Relaxed structures from a DFT study of an O vacancy near the interface of amorphous HfO2 on amorphous InGaZn4O7

They can include metastable forms and reference structures, such as a clean host or a free molecule. Learned potentials proposed many of the starting structures, and made any amorphous part.

A reaction's end (Ga11H2Hf40In11O156Zn44, charge +2), relaxed in r2SCAN:
264
Lattice="11 0 0 0 11 0 0 0 26.5684" pbc="T T T"
O 4.375 8.574 0.128
O 10.948 7.096 0.53
O 2.948 6.429 0.631
O 9.718 9.473 0.849
In 1.52 2.457 0.856
O 6.758 8.94 0.924
Zn 0.17 10.751 1.039
Zn 7.343 7.085 1.118
O 6.175 5.53 1.327
Zn 2.853 8.329 1.443
Zn 5.9 1.762 1.463
O 1.272 4.427 1.457
O 1.852 9.922 1.522
O 5.166 10.946 1.549
In 7.989 10.477 1.584
O 10.878 1.538 2.009
Zn 4.414 5.979 1.964
Zn 3.322 0.003 2.191
Zn 10.177 7.899 2.168
O 7.809 1.408 2.303
O 2.641 1.816 2.496
Zn 5.541 9.101 2.531
O 5.403 3.215 2.607
O 8.908 4.091 2.659
Zn 6.934 4.334 2.695
Ga 9.314 2.327 2.755
O 8.434 7.224 2.778
O 4.229 7.765 2.863
Zn 1.458 5.121 3.214
O 3.437 5.383 3.604
O 0.116 6.471 3.644
O 7.051 9.921 3.588
Zn 0.986 1.795 3.726
In 3.737 3.182 3.762
O 10.26 9.132 3.906
O 3.992 10.527 4.04
In 9.06 5.666 4.108
Zn 5.788 0.202 4.388
O 1.714 3.484 4.448
Zn 8.214 8.634 4.431
O 9.964 1.838 4.501
O 7.11 4.832 4.625
Ga 3.62 7.012 4.585
O 2.191 8.308 4.585
Zn 10.139 10.9 4.702
Ga 0.403 7.914 4.769
O 1.264 0.254 5.115
O 5.026 2.018 5.052
Ga 2.729 9.984 5.19
Zn 6.372 3.317 5.465
O 8.285 7.154 5.668
O 5.051 7.333 5.697
Zn 1.052 4.633 5.931
O 10.06 4.909 5.854
Zn 9.562 3.02 6.092
Zn 6.535 6.098 6.069
O 8.915 10.367 6.112
O 2.369 6.042 6.287
O 6.005 10.802 6.394
O 0.096 7.903 6.584
Ga 1.178 1.294 6.671
O 7.769 2.37 6.741
Zn 5.37 8.94 6.708
Zn 4.671 1.261 6.787
Ga 7.69 0.454 6.932
O 5.364 4.457 6.888
O 3.274 9.431 6.91
O 0.447 2.936 6.957
In 9.488 6.513 7.303
O 2.853 1.083 7.426
Zn 10.187 9.52 7.363
Zn 3.715 5.248 7.462
Zn 1.999 7.616 7.56
O 0.142 0.218 7.768
O 7.667 5.444 7.953
O 6.362 8.291 8.313
In 6.603 3.577 8.404
O 5.23 1.964 8.541
Ga 2.658 10.409 8.488
O 7.711 0.206 8.748
Zn 0.656 3.836 8.74
O 10.721 5.539 8.725
O 3.545 6.839 8.839
O 9.421 8.355 8.779
O 2.619 4.104 8.902
O 1.504 9.003 8.93
Zn 3.321 2.313 9.219
Zn 4.64 8.336 9.395
Ga 0.248 0.885 9.49
In 6.718 6.416 9.516
Zn 5.806 0.46 9.591
O 4.221 10.223 9.595
In 7.726 9.285 9.8
O 2.052 0.731 9.861
O 10.707 2.559 9.887
O 5.394 4.833 10.063
In 10.924 8.914 10.333
Zn 8.325 1.284 10.443
O 7.378 3.014 10.402
In 3.343 5.454 10.445
Ga 10.271 5.889 10.439
O 10.083 10.882 10.463
O 8.416 6.124 10.821
O 6.12 7.966 10.811
O 3.997 2.106 11.103
O 6.959 10.933 11.118
O 0.499 7.07 11.155
Zn 5.573 3.271 11.385
In 3.361 0.002 11.528
Zn 8.386 4.261 11.512
O 8.953 8.823 11.545
O 10.379 4.531 11.718
Zn 10.744 2.615 11.847
O 1.583 9.829 11.941
O 3.717 6.915 12.026
O 2.278 4.618 12.088
Zn 2.124 7.998 12.097
Zn 9.294 10.576 12.307
Ga 5.178 7.965 12.436
O 9.103 1.556 12.46
Zn 2.668 2.668 12.457
Zn 8.247 7.307 12.502
O 4.695 9.72 12.544
Zn 0.637 5.588 12.916
Zn 6.311 10.8 12.957
O 0.931 1.789 13.159
O 5.036 4.001 13.168
O 8.035 4.214 13.42
O 6.445 7.04 13.448
O 3.741 0.918 13.532
O 6.474 1.664 13.63
Zn 1.006 10.819 13.584
Zn 3.372 5.098 13.707
Ga 8.162 2.389 13.826
O 1.414 7.319 13.757
Zn 6.345 5.111 13.942
O 9.503 6.631 13.85
O 10.155 9.982 13.985
Zn 10.7 8.066 14.326
O 7.083 9.541 14.276
O 2.861 3.172 14.405
O 0.168 4.553 14.563
Hf 4.76 2.349 14.683
Zn 3.993 10.362 14.732
O 4.396 8.4 14.852
Hf 0.971 2.814 15.069
O 1.981 10.052 15.093
Hf 9.276 5.112 15.154
O 9.206 2.888 15.328
Hf 8.699 10.026 15.431
O 3.019 5.897 15.464
Hf 2.498 7.837 15.46
Hf 6.431 7.843 15.481
O 7.239 5.677 15.607
H 6.796 2.192 15.721
H 6.567 2.878 15.917
O 4.942 3.969 16.038
O 4.863 0.819 16.07
O 8.396 8.157 16.101
O 0.272 1.294 16.184
O 0.539 7.974 16.17
O 7.816 0.611 16.256
O 1.922 3.383 16.78
O 10.068 9.937 16.872
O 9.662 5.859 16.965
O 5.362 6.763 16.966
O 6 9.26 16.95
Hf 1.124 10.362 17.015
Hf 3.361 4.757 17.146
O 2.837 8.88 17.237
Hf 9.108 1.992 17.278
Hf 6.544 5.036 17.484
Hf 6.011 0.207 17.589
Hf 10.098 7.835 17.566
O 7.809 3.504 17.708
O 2.15 0.684 18.037
O 10.429 3.468 18.003
Hf 4.477 8.133 18.157
Hf 1.089 2.294 18.433
O 2.978 6.359 18.363
O 10.403 0.962 18.523
O 4.937 4.419 18.527
O 0.421 9.226 18.743
O 7.767 0.742 18.753
O 7.69 6.072 18.78
O 8.726 8.704 18.909
O 4.854 10.071 18.884
O 0.083 6.564 19.038
Hf 9.509 5.001 19.079
O 5.341 1.638 19.232
O 2.389 3.871 19.161
Hf 9.406 10.584 19.613
O 5.574 7.523 19.801
Hf 1.776 5.694 20.041
Hf 4.261 3.345 20.105
O 8.676 3.516 20.277
Hf 7.659 7.676 20.29
Hf 4.447 0.057 20.54
Hf 7.238 1.996 20.528
O 0.775 2.062 20.49
Hf 1.193 8.954 20.539
O 2.483 10.461 20.571
O 10.915 4.646 20.674
O 2.676 7.567 20.688
O 8.944 6.348 20.94
O 9.011 1.081 20.957
O 5.966 3.553 21.101
O 10.904 10.439 21.069
O 3.462 1.764 21.161
O 3.529 5.009 21.2
O 8.369 9.518 21.274
O 6.242 0.472 21.433
Hf 10.142 2.728 21.495
Hf 4.668 7.383 21.667
O 4.721 9.478 21.837
Hf 1.675 0.853 21.878
O 10.949 7.986 22.014
O 6.697 7.979 22.158
O 1.35 5.884 22.293
Hf 10.175 5.877 22.455
O 5.714 5.902 22.62
O 7.686 2.498 22.663
Hf 9.882 9.906 22.844
Hf 6.593 9.984 22.767
O 10.886 1.164 22.947
O 1.684 3.138 22.904
O 1.647 9.681 22.925
Hf 6.488 4.107 23.047
O 10.242 3.912 23.142
Hf 2.872 4.616 23.126
O 3.554 7.294 23.354
Hf 1.514 7.668 23.444
O 8.241 5.475 23.466
O 4.573 3.478 23.635
O 8.27 10.897 23.561
O 2.496 0.927 23.759
O 8.798 8.304 23.781
Hf 7.098 7.08 24.115
O 5.699 0.572 24.239
O 10.912 6.72 24.438
Hf 0.471 2.46 24.529
O 6.018 8.871 24.513
Hf 7.705 1.492 24.673
O 10.797 9.666 24.702
O 2.407 5.67 24.814
Hf 4.071 1.864 24.884
Zn 9.102 4.153 24.893
O 7.168 3.563 25.004
Hf 1.859 10.405 24.959
O 9.509 2.08 25.098
O 5.588 6.072 25.234
O 2.136 8.398 25.259
Hf 3.895 7.129 25.455
O 2.361 2.909 25.557
Hf 9.843 8.101 25.63
O 10.932 4.126 25.691
O 3.641 0.02 25.823
O 8.179 7.005 25.909
O 0.821 0.854 26.012
Hf 5.529 10.158 26.104
O 7.267 0.355 26.319
Zn 5.903 4.382 26.308
O 5.106 2.585 26.411
Hf 1.079 5.612 26.41

A reaction's end (Ga11H2Hf40In11O156Zn44, charge +2), relaxed in r2SCAN:
264
Lattice="11 0 0 0 11 0 0 0 26.5684" pbc="T T T"
O 4.448 8.609 0.132
O 3.012 6.457 0.638
O 10.996 7.112 0.555
In 1.508 2.513 0.869
O 6.82 8.957 0.905
O 9.753 9.484 0.871
Zn 0.178 10.788 1.035
Zn 7.375 7.092 1.092
O 6.202 5.54 1.302
Zn 2.893 8.358 1.41
O 1.913 9.97 1.366
Zn 5.915 1.79 1.462
O 1.332 4.48 1.478
O 5.202 10.968 1.525
In 8.025 10.498 1.596
O 10.875 1.563 2.019
Zn 4.446 5.971 1.966
Zn 3.349 0.038 2.147
Zn 10.186 7.907 2.181
O 7.809 1.431 2.307
O 2.641 1.832 2.493
Zn 5.57 9.116 2.478
O 5.387 3.251 2.586
O 8.91 4.111 2.661
Zn 6.938 4.348 2.679
Ga 9.312 2.349 2.765
O 8.438 7.237 2.774
O 4.258 7.788 2.84
Zn 1.468 5.16 3.236
O 3.45 5.413 3.613
O 7.056 9.937 3.576
Zn 0.988 1.812 3.722
O 0.108 6.485 3.66
In 3.728 3.203 3.753
O 10.262 9.15 3.915
O 3.976 10.539 4.006
In 9.048 5.684 4.112
Zn 5.773 0.199 4.369
O 1.709 3.504 4.447
Zn 8.205 8.647 4.427
O 9.95 1.854 4.508
Ga 3.644 7.061 4.541
O 7.095 4.846 4.614
O 2.19 8.324 4.568
Zn 10.119 10.918 4.705
Ga 0.402 7.928 4.779
O 5.012 2.02 5.028
O 1.257 0.269 5.09
Ga 2.724 10.007 5.174
Zn 6.351 3.325 5.429
O 8.261 7.17 5.663
O 5.035 7.352 5.699
Zn 1.017 4.645 5.925
O 10.025 4.922 5.865
Zn 9.53 3.03 6.093
Zn 6.512 6.108 6.06
O 8.877 10.386 6.103
O 2.31 6.048 6.31
O 5.973 10.812 6.378
Ga 1.158 1.309 6.643
O 0.072 7.92 6.584
O 7.732 2.381 6.732
Zn 5.338 8.958 6.715
Zn 4.638 1.273 6.763
O 5.314 4.462 6.846
Ga 7.65 0.467 6.927
O 0.418 2.944 6.936
O 3.263 9.463 6.899
In 9.451 6.53 7.308
Zn 10.148 9.532 7.344
O 2.824 1.1 7.413
Zn 3.677 5.258 7.445
Zn 1.967 7.62 7.555
O 0.123 0.222 7.727
O 7.609 5.463 7.939
O 6.312 8.308 8.323
In 6.541 3.59 8.359
O 5.177 1.971 8.523
Ga 2.629 10.43 8.48
O 7.647 0.212 8.745
Zn 0.616 3.868 8.703
O 10.661 5.553 8.746
O 9.374 8.357 8.748
O 3.506 6.852 8.83
O 2.573 4.11 8.897
O 1.492 9.014 8.911
Zn 3.274 2.318 9.219
Ga 0.213 0.906 9.442
Zn 4.592 8.343 9.411
In 6.669 6.43 9.513
Zn 5.73 0.491 9.614
O 4.166 10.225 9.63
O 2.01 0.75 9.848
O 10.634 2.58 9.807
In 7.679 9.3 9.788
O 5.328 4.854 10.029
O 7.292 2.997 10.341
In 10.901 8.917 10.284
Zn 8.25 1.259 10.414
In 3.261 5.475 10.428
O 10.062 10.863 10.379
Ga 10.237 5.927 10.466
O 8.363 6.112 10.826
O 6.083 7.978 10.821
O 3.976 2.103 11.103
O 0.48 7.104 11.131
O 6.864 10.939 11.127
Zn 5.508 3.322 11.34
Zn 8.356 4.206 11.343
O 8.911 8.844 11.5
In 3.311 10.983 11.553
Zn 10.728 2.629 11.744
O 10.309 4.547 11.737
O 3.698 6.907 12.009
O 1.547 9.852 12.005
O 2.22 4.636 12.095
Zn 2.109 8.021 12.092
Zn 9.384 10.582 12.247
O 9.063 1.544 12.294
Zn 2.639 2.692 12.435
Zn 8.202 7.358 12.5
Ga 5.169 7.918 12.457
O 4.686 9.683 12.654
O 0.91 1.912 13.043
Zn 0.501 5.569 13.033
Zn 6.376 10.725 12.997
O 5.121 3.982 13.168
O 8.119 4.034 13.369
O 3.632 0.879 13.521
O 6.438 6.985 13.451
H 9.001 4.415 13.567
Zn 3.429 5.098 13.619
O 9.562 6.756 13.748
O 1.451 7.231 13.714
O 6.535 1.603 13.821
Ga 8.279 2.164 13.848
Zn 1.046 10.962 13.777
O 10.143 10.049 13.935
Zn 6.433 5.041 14.036
Zn 10.812 8.221 14.134
O 7.164 9.495 14.322
O 2.843 3.207 14.43
Zn 3.994 10.202 14.631
Hf 4.731 2.24 14.665
O 10.786 4.567 14.707
Hf 0.918 2.846 15.018
O 4.396 8.236 14.958
O 2.034 9.732 15.026
O 9.511 2.099 15.199
O 3.106 5.79 15.418
Hf 2.419 7.694 15.495
Hf 6.425 7.769 15.528
Hf 8.778 9.971 15.492
O 7.35 5.797 15.6
Hf 9.508 5.91 15.629
O 0.963 0.995 15.657
O 4.827 0.71 16.02
O 5.123 3.796 15.987
O 0.31 7.289 15.988
O 8.54 8.041 16.052
O 7.774 0.452 16.412
H 8.525 4.086 16.429
O 10.488 9.734 16.567
O 1.713 3.482 16.808
O 5.41 6.595 17.01
O 6.009 9.119 17.018
Hf 1.372 10.518 17
Hf 3.372 4.663 17.092
Hf 8.909 2.139 17.172
O 2.656 8.771 17.298
Hf 6.584 4.769 17.409
Hf 5.97 0.094 17.598
O 9.797 6.091 17.615
Hf 10.482 8.009 17.772
O 2.108 0.933 18.147
O 10.213 3.49 18.148
O 10.28 0.987 18.156
O 7.338 2.929 18.165
Hf 4.457 7.993 18.172
O 3.027 6.278 18.269
O 4.894 4.284 18.458
Hf 0.95 2.45 18.587
O 7.515 5.804 18.848
O 8.854 8.685 18.834
O 0.403 9.639 18.794
O 4.692 9.99 18.835
O 7.595 0.314 18.907
O 5.226 1.546 19.187
O 2.36 3.888 19.224
Hf 9.374 5.018 19.328
O 0.59 7.184 19.371
Hf 9.474 10.613 19.572
O 5.642 7.565 19.781
Hf 4.244 3.285 20.093
Hf 1.91 5.757 20.117
Hf 7.211 1.954 20.247
Hf 7.692 7.773 20.252
Hf 4.415 0.029 20.503
O 8.579 3.59 20.467
Hf 1.203 8.883 20.508
O 0.619 2.081 20.564
O 2.885 7.634 20.635
O 2.471 10.444 20.581
O 10.963 4.84 20.655
O 9.002 1.126 20.795
O 9.008 6.472 20.902
O 5.957 3.415 21.096
O 10.941 10.425 21.136
O 3.41 1.736 21.162
O 3.643 5.04 21.18
O 8.444 9.527 21.213
O 6.23 0.542 21.396
Hf 9.966 2.689 21.682
Hf 4.754 7.421 21.67
O 4.759 9.502 21.848
Hf 1.643 0.821 21.872
O 0.02 8.006 22.088
O 6.766 8.039 22.136
O 1.477 5.958 22.296
Hf 10.258 5.956 22.473
O 5.832 5.899 22.604
O 7.944 2.527 22.716
Hf 6.598 10.088 22.744
Hf 9.93 9.863 22.876
O 10.874 1.203 22.976
O 1.812 3.24 22.955
Hf 6.609 4.075 22.963
O 1.731 9.706 22.995
Hf 3.016 4.686 23.138
O 10.378 3.994 23.186
O 8.336 5.498 23.404
O 3.649 7.305 23.365
Hf 1.607 7.707 23.495
O 8.327 10.896 23.546
O 4.69 3.498 23.626
O 2.408 0.999 23.805
O 8.897 8.254 23.764
Hf 7.159 7.086 24.069
O 5.783 0.59 24.203
Hf 0.607 2.489 24.524
O 0.007 6.721 24.478
O 6.093 8.89 24.494
Hf 7.816 1.514 24.688
O 10.84 9.674 24.741
O 2.5 5.695 24.832
Hf 4.119 1.9 24.863
Zn 9.2 4.165 24.896
O 7.25 3.596 24.966
Hf 1.905 10.428 25.033
O 9.603 2.115 25.119
O 5.661 6.103 25.224
O 2.203 8.405 25.306
Hf 3.983 7.154 25.47
O 2.466 2.926 25.612
O 0.043 4.119 25.736
Hf 9.895 8.095 25.655
O 3.731 0.036 25.757
O 8.232 6.998 25.892
O 0.867 0.898 26.048
Hf 5.613 10.177 26.072
O 7.347 0.358 26.309
Zn 5.975 4.398 26.258
O 5.204 2.582 26.367
Hf 1.152 5.651 26.412

A reaction's end (Ga11H2Hf40In11O156Zn44, charge +2), relaxed in r2SCAN:
264
Lattice="11 0 0 0 11 0 0 0 26.5684" pbc="T T T"
O 4.378 8.511 0.205
O 10.954 7.077 0.541
O 2.959 6.386 0.632
In 1.467 2.471 0.866
O 9.726 9.454 0.858
O 6.724 8.935 1.009
Zn 7.336 7.09 1.093
Zn 0.168 10.736 1.065
O 6.177 5.522 1.289
O 1.207 4.436 1.447
Zn 5.89 1.761 1.49
Zn 2.842 8.273 1.47
O 1.852 9.882 1.508
In 7.993 10.467 1.575
O 5.145 10.95 1.559
O 10.853 1.526 2.02
Zn 4.428 5.975 1.977
O 7.813 1.415 2.236
Zn 10.176 7.885 2.171
Zn 3.295 10.993 2.191
O 2.632 1.812 2.478
O 5.42 3.217 2.635
Zn 5.51 9.108 2.613
Ga 9.293 2.343 2.747
O 8.898 4.108 2.667
Zn 6.929 4.366 2.691
O 8.426 7.224 2.77
O 4.221 7.74 2.92
Zn 1.47 5.149 3.179
O 3.445 5.364 3.597
O 7.046 9.96 3.61
Zn 0.973 1.798 3.709
O 0.117 6.497 3.657
In 3.728 3.172 3.752
O 10.233 9.165 3.921
O 4 10.521 4.032
In 9.053 5.685 4.118
O 1.696 3.483 4.416
Zn 8.189 8.634 4.39
Zn 5.779 0.195 4.455
O 9.931 1.873 4.496
O 7.098 4.874 4.624
Ga 3.586 6.987 4.641
O 2.185 8.345 4.605
Zn 10.094 10.942 4.683
Ga 0.399 7.957 4.767
O 1.272 0.283 5.083
O 5.027 2.016 5.062
Ga 2.738 10.014 5.202
Zn 6.355 3.347 5.446
O 8.285 7.203 5.664
O 5.025 7.359 5.774
Zn 1.017 4.655 5.856
O 10.031 4.947 5.883
Zn 9.537 3.042 6.092
O 2.358 6.056 6.149
Zn 6.53 6.131 6.081
O 8.88 10.49 6.127
O 5.971 10.797 6.465
Ga 1.204 1.343 6.62
O 0.098 7.973 6.591
Zn 4.68 1.32 6.824
O 7.741 2.427 6.761
O 0.433 2.965 6.918
O 5.346 4.455 6.861
Zn 5.284 8.943 6.862
O 3.256 9.506 6.945
Ga 7.636 0.519 6.981
In 9.466 6.577 7.321
Zn 10.137 9.6 7.295
O 2.857 1.154 7.417
Zn 3.7 5.277 7.359
Zn 1.942 7.648 7.517
O 0.236 0.216 7.737
O 7.599 5.58 7.936
In 6.585 3.665 8.411
Ga 2.619 10.52 8.519
O 5.213 2.034 8.576
Zn 0.665 3.97 8.649
O 3.428 6.818 8.637
O 10.851 5.74 8.709
O 6.136 8.366 8.661
O 9.316 8.456 8.698
O 7.621 0.281 8.8
O 2.618 4.133 8.875
O 1.594 9.025 8.993
Zn 3.308 2.36 9.263
Ga 0.245 1.061 9.399
Zn 4.286 8.345 9.499
In 6.742 6.502 9.609
Zn 5.704 0.532 9.674
O 4.14 10.289 9.72
O 10.678 2.728 9.767
O 2.022 0.845 9.863
In 7.686 9.406 9.877
O 5.387 4.945 10.07
In 10.872 9.066 10.142
O 10.071 0.034 10.302
In 3.341 5.528 10.337
Zn 8.216 1.374 10.447
O 7.378 3.149 10.383
Ga 10.397 6.004 10.453
O 8.541 6.101 10.727
O 4.027 2.159 11.146
O 0.423 7.35 11.216
O 6.845 10.982 11.195
O 3.825 7.458 11.281
O 6.618 7.858 11.292
Zn 5.617 3.361 11.384
O 9.108 9.021 11.463
Zn 8.513 4.318 11.571
In 3.335 0.082 11.661
Zn 10.79 2.729 11.723
O 10.606 4.671 11.706
Zn 2.191 8.192 11.95
O 1.551 10.008 12.086
O 2.59 4.887 12.189
Zn 9.531 10.805 12.203
O 9.109 1.701 12.267
Zn 8.248 7.47 12.284
Zn 2.746 2.858 12.472
Ga 5.196 7.954 12.473
O 4.654 9.664 12.855
O 1.002 2.034 13.012
Zn 0.853 5.546 13.015
Zn 6.387 10.708 13.091
O 5.196 3.869 13.223
Zn 10.843 8.288 13.267
O 8.153 4.128 13.43
O 3.682 0.907 13.628
O 9.471 6.962 13.61
O 1.569 7.38 13.614
Ga 8.286 2.329 13.833
O 5.594 6.764 13.817
O 10.206 10.071 13.836
Zn 1.083 0.044 13.862
O 6.601 1.546 13.882
Zn 3.725 5.12 13.891
Zn 6.553 4.993 14.041
O 7.151 9.226 14.211
O 2.897 3.262 14.447
O 0.035 4.713 14.604
Hf 4.806 2.265 14.702
Zn 3.978 10.257 14.835
Hf 0.967 2.925 15.006
O 2.019 9.82 15.143
O 9.487 2.143 15.222
Hf 8.829 9.795 15.337
Hf 9.618 6.037 15.39
O 3.035 5.911 15.516
Hf 6.421 7.695 15.598
Hf 2.209 7.771 15.553
O 0.905 1.063 15.672
H 9.21 3.996 15.682
O 7.417 5.734 15.658
O 4.298 8.438 15.683
O 5.034 3.871 16.015
O 0.275 7.228 15.97
O 8.585 7.934 16.033
O 4.963 0.726 16.077
O 7.862 0.251 16.296
H 9.212 4.292 16.376
O 10.426 9.675 16.535
O 1.732 3.547 16.798
O 5.399 6.569 17.035
O 6.28 9.099 17.098
Hf 1.236 10.582 17.082
Hf 8.985 1.835 17.189
Hf 3.381 4.716 17.152
Hf 6.535 4.866 17.451
O 9.71 5.977 17.502
O 2.365 8.751 17.462
Hf 6.122 0.062 17.554
O 7.562 3.169 17.572
Hf 10.363 7.933 17.723
Hf 4.363 8.111 17.928
O 10.201 3.342 18.016
O 10.509 0.842 18.149
O 2.204 0.969 18.101
O 3.051 6.316 18.36
Hf 1.014 2.472 18.531
O 4.935 4.273 18.514
O 4.653 10.047 18.648
O 7.831 0.635 18.779
O 8.727 8.631 18.757
O 0.234 9.538 18.818
O 7.52 5.83 18.947
O 5.378 1.539 19.25
O 2.475 3.849 19.16
Hf 9.417 4.916 19.237
O 0.494 7.067 19.344
Hf 9.506 10.538 19.607
O 5.567 7.647 19.717
Hf 4.285 3.211 20.09
Hf 1.865 5.674 20.09
Hf 7.664 7.641 20.186
O 0.098 4.499 20.329
O 8.637 3.451 20.378
Hf 1.161 8.785 20.447
Hf 4.394 10.947 20.396
O 0.79 1.93 20.488
Hf 7.247 1.869 20.546
O 2.461 10.336 20.472
O 2.735 7.523 20.825
O 9.105 1.045 20.924
O 9.06 6.35 20.92
O 5.962 3.426 21.126
O 8.64 9.333 21.1
O 3.47 1.613 21.171
O 3.584 4.958 21.21
O 0.011 10.374 21.162
O 6.256 0.276 21.322
Hf 10.229 2.717 21.505
Hf 4.713 7.342 21.571
O 4.594 9.435 21.828
Hf 1.68 0.677 21.873
O 0.05 7.998 22.09
O 6.724 8.085 22.142
O 1.303 5.836 22.29
O 5.872 5.878 22.497
O 7.606 2.332 22.689
Hf 10.07 6.087 22.677
Hf 9.828 9.764 22.763
O 10.888 1.191 22.908
O 1.659 3.154 22.894
Hf 6.265 10.026 22.89
O 10.216 4.029 23.028
O 1.828 9.672 23.005
Hf 6.478 4.028 23.052
Hf 2.864 4.608 23.108
O 3.672 7.181 23.343
Hf 1.671 7.646 23.404
O 8.153 10.65 23.525
O 4.566 3.452 23.649
O 8.201 5.387 23.571
O 8.991 7.935 23.602
O 2.365 0.969 23.839
Hf 7.072 7.052 24.021
O 5.633 0.512 24.231
Hf 0.551 2.373 24.508
O 0.055 6.696 24.533
Hf 7.752 1.377 24.622
O 5.889 8.756 24.58
O 10.766 9.628 24.667
Zn 9.134 4.02 24.839
O 2.479 5.642 24.819
Hf 4.029 1.865 24.924
O 9.544 1.996 25.014
O 7.175 3.418 25.003
Hf 1.848 10.35 25.001
O 5.628 5.966 25.158
O 2.206 8.345 25.256
Hf 3.97 7.087 25.459
O 2.381 2.909 25.601
O 10.969 4.065 25.644
Hf 9.892 8.064 25.638
O 3.632 10.985 25.827
O 8.136 7.152 25.87
O 0.82 0.831 26.053
Hf 5.493 10.106 26.186
O 7.265 0.262 26.271
Zn 5.937 4.324 26.285
O 5.088 2.552 26.437
Hf 1.094 5.599 26.359
